Relaxed point defects in MoSSe (P3m1)

Each is one defect in a periodic cell, named by the atoms that it adds and removes. Nearby atoms may have rearranged, and its site needn't be the most stable one. Unless it was free, the lattice is the bulk crystal's, which may come from another functional.

One Mo vacancy (Mo23S24Se24), relaxed in r2SCAN+rVV10:
71
Lattice="-9.721 -5.6125 0 9.721 -5.6125 0 0 0 12.7438" pbc="T T T"
S 0.001 -9.355 1.529
S 1.62 -6.55 1.526
S -4.863 -6.547 1.526
S -1.619 -6.549 1.529
S 4.86 -6.549 1.529
S -6.482 -3.742 1.529
S -3.241 -3.742 1.529
S 0 -3.74 1.529
S 3.24 -3.74 1.529
S 6.482 -3.742 1.529
S -1.618 -0.934 1.526
S 1.62 -0.934 1.529
Mo -4.86 -8.417 3.048
Mo -1.618 -8.42 3.049
Mo 1.62 -8.418 3.049
Mo -6.48 -5.613 3.049
Mo -3.242 -5.614 3.048
Mo 0.002 -5.613 3.048
Mo 3.239 -5.613 3.048
Mo 6.482 -5.614 3.048
Mo -4.863 -2.807 3.049
Mo -1.621 -2.805 3.048
Mo 1.62 -2.804 3.049
Mo -0.001 0 3.049
Se 0.002 -9.355 4.743
Se -8.101 -6.546 4.743
Se -4.862 -6.547 4.741
Se -1.619 -6.548 4.74
Se 1.62 -6.549 4.741
Se 4.86 -6.548 4.74
Se -6.482 -3.743 4.743
Se -3.241 -3.742 4.74
Se 0 -3.741 4.74
Se 3.24 -3.741 4.74
Se 6.482 -3.742 4.74
Se -1.619 -0.935 4.741
Se -4.849 -8.412 8.038
Se -3.24 -5.626 8.038
Se 0.012 -5.605 8.038
Se 3.229 -5.605 8.038
Se 6.48 -5.626 8.038
Se -1.632 -2.8 8.038
Se 1.62 -8.45 8.06
Se -1.573 -8.446 8.068
Se -9.694 -5.597 8.06
Se -6.508 -5.597 8.06
Se -4.908 -2.834 8.068
Se 1.62 -2.751 8.068
Mo -3.21 -7.501 9.727
Mo -1.62 -4.677 9.717
Mo 4.861 -4.677 9.717
Mo 1.62 -4.642 9.727
Mo -3.271 -1.888 9.727
Mo -6.441 -7.459 9.768
Mo 0.041 -7.461 9.768
Mo 3.2 -7.461 9.768
Mo -4.862 -4.723 9.768
Mo 8.102 -4.723 9.768
Mo -0.04 -1.847 9.768
S -4.825 -8.437 11.246
S -3.207 -5.634 11.246
S 0.002 -5.572 11.246
S 3.238 -5.572 11.246
S 6.447 -5.634 11.246
S -1.656 -2.824 11.246
S -1.585 -8.439 11.258
S 1.62 -8.357 11.262
S -6.427 -5.643 11.262
S -4.896 -2.827 11.258
S 1.62 -2.765 11.258
S -0.053 -0.031 11.262
